Relaxed structures from a DFT study of an O vacancy in a stack of amorphous HfO2 between Ru(0001) electrodes

They can include metastable forms and reference structures, such as a clean host or a free molecule. Learned potentials proposed many of the starting structures, and made any amorphous part.

A periodic cell (Hf43O85Ru75), relaxed in r2SCAN:
203
Lattice="9.7515 0 0 0.3751 9.7442 0 0.8912 0.2495 27.3937" pbc="T T T"
Ru 9.451 0.397 0.044
Ru 2.298 1.028 0.043
Ru 7.561 2.355 0.043
Ru 2.983 3.549 0.005
Ru 5.747 4.234 0.016
Ru 9.063 7.463 0.03
Ru 1.921 8.186 0.006
Ru 0.39 2.898 0.123
Ru 8.297 4.871 0.066
Ru 6.434 1.223 2.038
Ru 4.561 3.175 2.044
Ru 2.688 5.143 2.006
Ru 5.301 5.8 2.006
Ru 7.928 6.419 2.045
Ru 0.815 7.061 2.031
Ru 3.45 7.719 2.008
Ru 6.074 8.377 2.003
Ru 3.816 0.569 2.052
Ru 9.06 1.866 2.138
Ru 7.192 3.809 2.145
Ru 9.822 4.479 2.129
Ru 8.678 9.015 2.067
Ru 1.576 9.668 2.061
Ru 1.933 2.519 2.156
Ru 9.438 0.347 4.233
Ru 2.329 1.005 4.23
Ru 4.949 1.651 4.207
Ru 7.557 2.294 4.234
Ru 0.437 2.955 4.246
Ru 3.062 3.643 4.207
Ru 5.677 4.297 4.181
Ru 8.317 4.93 4.208
Ru 1.206 5.578 4.206
Ru 3.821 6.219 4.192
Ru 6.424 6.879 4.199
Ru 9.077 7.522 4.203
Ru 1.95 8.163 4.208
Ru 4.573 8.816 4.199
Ru 7.181 9.462 4.203
Ru 4.567 3.192 6.298
Ru 7.17 3.839 6.328
Ru 2.68 5.158 6.328
Ru 7.934 6.438 6.293
Ru 3.807 0.58 6.384
Ru 6.442 1.249 6.382
Ru 9.058 1.872 6.373
Ru 1.941 2.543 6.365
Ru 9.819 4.492 6.353
Ru 5.314 5.789 6.357
Ru 0.805 7.095 6.351
Ru 3.44 7.741 6.354
Ru 6.041 8.406 6.361
Ru 8.673 9.039 6.386
Ru 1.559 9.694 6.37
Ru 8.323 4.942 8.346
Ru 9.442 0.326 8.441
Ru 4.953 1.765 8.399
Ru 3.08 3.669 8.353
Ru 5.68 4.271 8.395
Ru 1.177 5.579 8.424
Ru 6.483 6.931 8.42
Ru 9.049 7.46 8.407
Ru 1.939 8.162 8.394
Ru 4.523 8.811 8.438
Ru 2.347 1.075 8.512
Ru 7.604 2.375 8.456
Ru 0.398 2.966 8.456
Ru 3.808 6.187 8.513
Ru 7.113 9.553 8.46
O 7.551 7.113 10.268
O 9.056 2.569 10.383
O 6.381 0.269 10.55
O 2.46 1.451 10.652
O 3.766 5.807 10.842
Hf 2.262 7.168 10.915
Hf 9.238 4.549 11.029
Hf 3.104 3.462 11.055
Hf 5.858 6.139 11.079
Hf 4.373 0.254 11.21
O 9.789 9.439 11.259
O 10.277 6.334 11.516
Hf 7.946 8.719 11.483
Hf 0.584 1.438 11.563
O 7.237 4.731 11.624
O 4.626 2.25 11.651
O 3 8.878 11.671
O 1.191 3.497 11.78
O 5.742 8.066 11.893
O 3.502 4.096 12.97
O 8.128 7.076 13.034
O 9.234 4.627 13.178
O 5.472 5.866 13.159
O 2.292 7.043 13.196
O 4.274 0.361 13.327
O 9.108 1.786 13.317
O 1.843 1.432 13.418
O 7.504 9.455 13.427
Hf 10.057 6.55 13.648
Hf 7.272 4.672 13.743
Hf 2.795 9.126 13.744
Hf 4.515 2.455 13.78
O 6.374 2.954 13.871
Hf 6.273 7.797 13.939
Hf 3.604 5.773 14.292
Hf 0.701 2.974 14.367
O 10.403 8.693 14.354
O 1.549 4.973 14.551
O 4.323 7.829 14.58
Hf 8.385 0.551 14.78
O 6.885 6.131 15.15
O 4.341 4.211 15.312
O 8.703 3.848 15.386
O 4.315 1.588 15.68
O 9.592 6.556 15.767
O 2.69 9.452 15.775
O 9.903 1.51 15.917
O 6.452 8.586 15.882
O 7.317 1.495 16.218
O 1.925 3.095 16.185
O 2.594 6.719 16.154
Hf 4.668 9.416 16.427
Hf 1.137 8.301 16.489
O 8.869 8.888 16.472
Hf 1.287 5.097 16.64
Hf 7.678 7.041 16.754
Hf 4.019 3.157 16.978
Hf 7.94 3.321 17.13
O 5.917 3.529 17.749
O 5.305 6.446 17.657
Hf 1.006 1.893 17.795
O 3.033 4.744 17.816
Hf 7.459 0.231 17.942
O 9.951 3.878 17.949
O 7.863 5.327 17.866
O 5.483 0.609 17.961
O 0.984 6.641 18.061
O 3.828 8.715 18.056
O 1.074 9.59 18.141
O 3.012 1.788 18.252
Hf 3.337 6.765 18.346
O 8.519 1.91 18.489
O 7.502 8.06 18.509
Hf 6.021 5.192 19.003
Hf 4.351 0.791 19.658
Hf 9.609 5.494 19.709
O 4.305 6.026 20.038
O 2.444 7.57 20.017
O 8.619 9.733 20.064
O 7.359 6.123 20.236
Hf 1.031 8.998 20.195
O 1.565 4.824 20.308
O 10.414 1.552 20.391
O 8.474 3.917 20.357
O 9.521 7.418 20.449
O 5.547 8.741 20.369
O 6.148 1.445 20.625
O 5.636 4.065 20.672
Hf 7.467 8.089 20.708
Hf 8.35 1.977 20.818
O 3.221 9.73 20.772
O 3.612 2.468 20.871
Hf 3.234 4.552 21.305
Hf 4.024 7.773 21.368
Hf 7.039 5.024 21.994
Hf 2.014 1.438 22.06
Hf 5.331 2.43 22.235
O 5.915 6.865 22.168
O 1.244 9.279 22.204
O 2.961 6.244 22.415
O 7.318 3.02 22.463
O 8.894 5.656 22.484
O 2.018 3.44 22.694
O 7.721 8.603 22.732
O 8.907 1.298 22.751
O 4.765 4.249 22.935
O 3.976 1.162 22.994
O 4.078 8.35 23.348
Hf 9.441 9.12 23.573
O 6.951 5.346 24.097
O 10.378 7.411 24.064
Hf 6.181 7.481 24.127
O 1.716 1.284 24.152
Hf 2.649 6.91 24.293
Hf 7.993 2.232 24.384
O 5.986 2.376 24.445
Hf 9.134 5.802 24.435
O 9.361 3.685 24.485
Hf 3.538 0.245 24.749
Hf 1.645 3.261 24.711
Hf 5.331 4.308 24.96
O 1.592 5.344 25.048
O 4.6 6.322 25.037
O 8.453 0.425 25.181
O 7.939 7.388 25.174
O 5.682 9.112 25.243
O 3.549 3.508 25.32
O 2.618 8.597 25.387
Ru 1.994 5.742 27.332
Ru 4.695 6.416 27.29
Ru 7.412 7.094 27.292
Ru 5.491 9.081 27.331
Ru 8.144 9.76 27.328
Ru 5.854 1.94 27.363

A periodic cell (Hf43O85Ru75), relaxed in r2SCAN:
203
Lattice="9.7515 0 0 0.3751 9.7442 0 0.8912 0.2495 27.3937" pbc="T T T"
Ru 9.467 0.38 0.041
Ru 2.314 1.011 0.04
Ru 7.577 2.338 0.041
Ru 3 3.532 0.003
Ru 5.762 4.217 0.013
Ru 9.079 7.446 0.026
Ru 1.937 8.17 0.002
Ru 0.406 2.881 0.121
Ru 8.314 4.855 0.063
Ru 3.832 0.552 2.049
Ru 6.45 1.206 2.035
Ru 4.577 3.158 2.041
Ru 2.705 5.127 2.004
Ru 5.318 5.784 2.004
Ru 7.944 6.403 2.042
Ru 0.831 7.044 2.028
Ru 3.466 7.702 2.004
Ru 6.09 8.36 2
Ru 9.077 1.85 2.135
Ru 7.208 3.793 2.143
Ru 9.838 4.463 2.126
Ru 8.694 8.998 2.063
Ru 1.592 9.652 2.057
Ru 1.949 2.503 2.153
Ru 9.454 0.33 4.229
Ru 2.346 0.988 4.227
Ru 4.965 1.634 4.204
Ru 7.572 2.278 4.231
Ru 0.454 2.939 4.243
Ru 3.078 3.627 4.204
Ru 5.693 4.281 4.179
Ru 8.333 4.913 4.206
Ru 1.222 5.562 4.203
Ru 3.837 6.202 4.189
Ru 6.44 6.862 4.197
Ru 9.094 7.505 4.2
Ru 1.966 8.146 4.205
Ru 4.589 8.8 4.196
Ru 7.197 9.446 4.201
Ru 4.584 3.176 6.296
Ru 7.187 3.823 6.326
Ru 9.835 4.476 6.35
Ru 2.696 5.142 6.326
Ru 7.95 6.422 6.289
Ru 0.821 7.079 6.348
Ru 3.823 0.564 6.382
Ru 6.458 1.232 6.38
Ru 9.073 1.857 6.368
Ru 1.957 2.527 6.363
Ru 5.33 5.772 6.355
Ru 3.456 7.725 6.351
Ru 6.057 8.389 6.359
Ru 8.689 9.022 6.382
Ru 1.576 9.677 6.365
Ru 8.34 4.926 8.345
Ru 9.459 0.314 8.43
Ru 4.968 1.748 8.397
Ru 3.097 3.652 8.351
Ru 5.696 4.255 8.393
Ru 1.193 5.563 8.421
Ru 6.499 6.914 8.418
Ru 9.065 7.446 8.405
Ru 1.954 8.147 8.391
Ru 4.54 8.795 8.436
Ru 2.361 1.058 8.51
Ru 7.62 2.358 8.454
Ru 0.415 2.948 8.453
Ru 3.824 6.17 8.511
Ru 7.131 9.536 8.46
O 7.57 7.085 10.265
O 9.069 2.535 10.378
O 6.405 0.246 10.552
O 2.474 1.424 10.652
O 3.78 5.789 10.839
Hf 2.273 7.147 10.911
Hf 9.25 4.518 11.028
Hf 3.115 3.432 11.052
Hf 5.871 6.114 11.074
Hf 4.395 0.229 11.207
O 9.816 9.394 11.298
O 10.291 6.301 11.511
Hf 7.965 8.688 11.484
Hf 0.597 1.405 11.562
O 4.642 2.226 11.646
O 7.25 4.704 11.621
O 3.027 8.849 11.667
O 1.202 3.467 11.781
O 5.761 8.041 11.889
O 3.514 4.07 12.966
O 8.14 7.046 13.031
O 9.247 4.602 13.176
O 5.485 5.841 13.154
O 2.303 7.021 13.189
O 4.29 0.339 13.324
O 9.118 1.765 13.314
O 1.853 1.403 13.413
O 7.518 9.426 13.428
Hf 10.071 6.525 13.643
Hf 7.285 4.649 13.739
Hf 2.808 9.102 13.738
Hf 4.531 2.432 13.776
O 6.39 2.931 13.871
Hf 6.285 7.771 13.937
Hf 3.615 5.748 14.286
Hf 0.714 2.951 14.359
O 10.418 8.666 14.354
O 1.563 4.95 14.544
O 4.336 7.804 14.574
Hf 8.4 0.526 14.777
O 6.897 6.105 15.148
O 4.355 4.189 15.307
O 8.725 3.825 15.387
O 4.329 1.566 15.676
O 9.604 6.531 15.763
O 2.704 9.429 15.769
O 9.919 1.483 15.912
O 6.464 8.56 15.88
O 2.606 6.695 16.147
O 7.332 1.471 16.215
O 1.938 3.071 16.178
Hf 4.681 9.393 16.423
Hf 1.152 8.278 16.485
O 8.882 8.863 16.469
Hf 1.297 5.072 16.634
Hf 7.692 7.018 16.751
Hf 4.032 3.136 16.973
Hf 7.954 3.298 17.128
O 5.93 3.505 17.746
O 5.318 6.421 17.654
Hf 1.02 1.87 17.787
O 3.044 4.72 17.809
Hf 7.473 0.207 17.939
O 9.966 3.852 17.946
O 7.878 5.303 17.862
O 5.497 0.584 17.958
O 3.838 8.687 18.047
O 0.997 6.616 18.057
O 1.087 9.567 18.138
O 3.027 1.764 18.247
Hf 3.35 6.74 18.343
O 8.532 1.887 18.486
O 7.516 8.036 18.506
Hf 6.036 5.168 19.001
Hf 4.367 0.772 19.655
Hf 9.624 5.472 19.705
O 4.318 6.003 20.034
O 2.458 7.549 20.013
O 8.632 9.71 20.061
O 7.376 6.1 20.232
Hf 1.045 8.977 20.192
O 1.581 4.804 20.304
O 10.427 1.529 20.39
O 8.491 3.894 20.356
O 9.536 7.396 20.445
O 5.561 8.719 20.363
O 6.162 1.425 20.622
O 5.653 4.043 20.671
Hf 7.481 8.066 20.704
Hf 8.365 1.955 20.815
O 3.237 9.709 20.768
O 3.627 2.448 20.867
Hf 3.248 4.531 21.303
Hf 4.039 7.752 21.363
Hf 7.057 5.002 21.991
Hf 2.029 1.417 22.057
Hf 5.346 2.411 22.232
O 5.932 6.843 22.162
O 1.259 9.257 22.202
O 2.976 6.224 22.412
O 7.333 2.998 22.461
O 8.911 5.635 22.483
O 8.922 1.276 22.749
O 2.032 3.419 22.691
O 7.736 8.582 22.729
O 4.778 4.228 22.933
O 3.992 1.141 22.99
O 4.097 8.329 23.344
Hf 9.455 9.099 23.57
O 1.732 1.264 24.149
O 6.966 5.327 24.094
O 10.394 7.39 24.063
Hf 6.196 7.461 24.121
Hf 2.665 6.89 24.289
Hf 8.008 2.211 24.381
O 6.002 2.356 24.443
Hf 9.15 5.781 24.434
O 9.376 3.664 24.483
Hf 3.556 0.226 24.746
Hf 1.661 3.241 24.708
Hf 5.347 4.288 24.957
O 1.61 5.323 25.046
O 4.616 6.302 25.033
O 8.468 0.403 25.179
O 7.954 7.368 25.17
O 5.699 9.091 25.239
O 3.565 3.485 25.318
O 2.636 8.578 25.383
Ru 2.01 5.724 27.329
Ru 4.711 6.399 27.287
Ru 7.428 7.077 27.289
Ru 5.507 9.064 27.327
Ru 8.16 9.743 27.324
Ru 5.871 1.923 27.36

A periodic cell (Hf43O85Ru75), relaxed in r2SCAN:
203
Lattice="9.7515 0 0 0.3751 9.7442 0 0.8912 0.2495 27.3937" pbc="T T T"
Ru 4.979 1.713 0.004
Ru 3.001 3.567 0.02
Ru 5.754 4.255 0.036
Ru 9.089 7.493 0.039
Ru 1.949 8.219 0.036
Ru 9.469 0.415 0.069
Ru 2.318 1.055 0.073
Ru 7.576 2.378 0.071
Ru 8.311 4.889 0.1
Ru 0.404 2.92 0.164
Ru 2.705 5.164 2.028
Ru 5.318 5.818 2.034
Ru 3.467 7.739 2.033
Ru 6.091 8.398 2.034
Ru 3.833 0.587 2.082
Ru 6.448 1.248 2.067
Ru 4.577 3.198 2.068
Ru 7.947 6.443 2.067
Ru 0.83 7.084 2.054
Ru 8.699 9.035 2.087
Ru 1.59 9.693 2.09
Ru 9.073 1.88 2.172
Ru 1.953 2.54 2.187
Ru 7.207 3.829 2.175
Ru 9.838 4.503 2.156
Ru 4.962 1.673 4.23
Ru 3.077 3.666 4.226
Ru 5.697 4.321 4.21
Ru 8.33 4.957 4.233
Ru 1.223 5.6 4.223
Ru 3.84 6.243 4.212
Ru 6.447 6.895 4.221
Ru 9.084 7.542 4.227
Ru 1.971 8.184 4.225
Ru 4.589 8.834 4.226
Ru 7.202 9.477 4.221
Ru 9.455 0.359 4.255
Ru 2.342 1.025 4.255
Ru 7.568 2.321 4.261
Ru 0.451 2.98 4.264
Ru 4.586 3.218 6.312
Ru 2.696 5.179 6.338
Ru 3.819 0.599 6.398
Ru 6.441 1.264 6.389
Ru 9.091 1.883 6.376
Ru 1.942 2.567 6.397
Ru 7.18 3.86 6.371
Ru 9.827 4.513 6.354
Ru 5.321 5.814 6.387
Ru 7.946 6.452 6.358
Ru 0.823 7.113 6.371
Ru 3.456 7.754 6.364
Ru 6.054 8.426 6.398
Ru 8.683 9.058 6.394
Ru 1.57 9.714 6.393
Ru 4.966 1.766 8.419
Ru 7.586 2.402 8.438
Ru 3.078 3.695 8.363
Ru 5.681 4.259 8.424
Ru 8.337 4.958 8.389
Ru 1.204 5.607 8.418
Ru 6.495 6.958 8.437
Ru 9.085 7.462 8.412
Ru 1.964 8.191 8.399
Ru 9.444 0.289 8.515
Ru 2.362 1.101 8.525
Ru 0.407 2.991 8.465
Ru 4.556 8.837 8.477
Ru 7.122 9.57 8.478
Ru 3.809 6.204 8.563
O 8.674 2.729 10.217
O 7.434 7.065 10.301
O 2.587 1.438 10.65
O 9.563 9.687 10.68
O 6.569 0.475 10.929
O 3.639 5.793 10.858
Hf 2.102 7.214 10.923
Hf 3.097 3.457 11.03
Hf 4.403 0.232 11.149
Hf 0.516 1.556 11.123
Hf 5.682 6.221 11.107
Hf 7.041 2.488 11.449
O 4.838 2.323 11.532
Hf 8.114 8.503 11.535
O 6.695 4.555 11.602
O 3.045 8.791 11.642
O 9.987 7.38 11.747
O 1.256 3.402 11.832
O 5.756 8.182 11.939
O 8.703 1.996 12.674
O 3.507 4.016 12.983
O 9.09 4.739 13.02
O 1.273 1.109 13.065
O 2.279 6.902 13.138
O 7.884 6.895 13.12
O 3.983 0.603 13.209
O 5.312 6.032 13.228
O 6.458 2.869 13.519
O 7.642 9.344 13.474
Hf 9.986 6.489 13.625
Hf 2.634 9.188 13.64
Hf 7.217 4.818 13.745
Hf 4.568 2.481 13.801
Hf 10.119 3.056 13.776
Hf 6.195 7.84 14.025
Hf 3.537 5.692 14.244
O 1.394 4.831 14.411
O 10.449 8.556 14.484
O 4.246 8.118 14.666
Hf 8.457 0.312 14.906
O 8.41 3.817 15.2
O 4.608 4.172 15.22
O 6.765 6.164 15.258
O 9.863 1.633 15.363
O 4.567 1.523 15.645
O 9.566 6.436 15.764
O 2.558 9.803 15.772
O 2.255 3.011 15.878
O 2.567 6.47 15.939
O 6.48 8.606 15.95
O 7.452 1.378 16.317
Hf 1.284 4.872 16.493
O 8.97 8.798 16.538
Hf 4.612 9.394 16.478
Hf 1.322 8.128 16.571
Hf 7.754 6.999 16.779
Hf 4.166 3.143 16.894
Hf 1.359 1.61 17.066
Hf 7.962 3.253 17.101
O 10.014 3.379 17.531
O 3.305 8.311 17.575
O 5.965 3.57 17.749
O 2.99 4.582 17.725
O 5.247 6.399 17.827
O 8.027 5.264 17.943
O 3.198 1.597 18.048
O 1.025 6.474 17.989
Hf 7.499 0.2 18.057
O 5.471 0.387 18.069
O 1.009 9.655 18.091
Hf 3.285 6.486 18.476
O 7.587 7.991 18.552
O 8.056 2.043 18.745
Hf 6.115 5.155 19.104
Hf 9.627 5.644 19.711
Hf 4.423 0.873 19.781
O 2.514 7.642 19.998
O 1.657 4.969 20.149
O 8.648 9.733 20.128
O 4.319 5.857 20.176
Hf 1.077 9.106 20.231
O 7.466 6.148 20.288
O 5.517 8.697 20.33
O 9.596 7.481 20.488
O 10.37 1.519 20.601
O 8.783 4.017 20.575
O 6.01 3.961 20.688
O 6.124 1.345 20.796
Hf 8.388 2.067 20.849
Hf 7.456 8.124 20.759
O 3.246 9.797 20.791
O 3.661 2.591 20.866
Hf 4.044 7.745 21.404
Hf 3.051 4.556 21.456
Hf 7.228 5.054 22.061
Hf 2.001 1.432 22.162
O 5.96 6.863 22.16
Hf 5.373 2.518 22.292
O 1.285 9.235 22.282
O 2.862 6.321 22.467
O 7.384 3.058 22.553
O 8.989 5.815 22.647
O 1.894 3.443 22.731
O 7.709 8.609 22.775
O 8.896 1.286 22.851
O 4.72 4.316 22.915
O 3.98 1.239 23.007
O 4.148 8.387 23.352
Hf 9.43 9.134 23.621
O 6.954 5.369 24.133
Hf 6.182 7.501 24.129
O 1.741 1.306 24.228
Hf 2.653 6.985 24.36
O 10.385 7.518 24.367
Hf 7.994 2.239 24.457
O 5.974 2.413 24.455
O 9.345 3.712 24.568
Hf 9.158 5.849 24.607
Hf 3.634 0.336 24.79
Hf 1.617 3.27 24.833
Hf 5.318 4.357 24.975
O 1.634 5.364 25.067
O 4.598 6.356 25.058
O 8.44 0.415 25.249
O 7.895 7.41 25.24
O 3.561 3.496 25.323
O 5.726 9.135 25.275
O 2.751 8.672 25.428
Ru 4.713 6.437 27.318
Ru 7.426 7.119 27.326
Ru 2.013 5.753 27.355
Ru 5.517 9.098 27.364
Ru 8.16 9.779 27.358
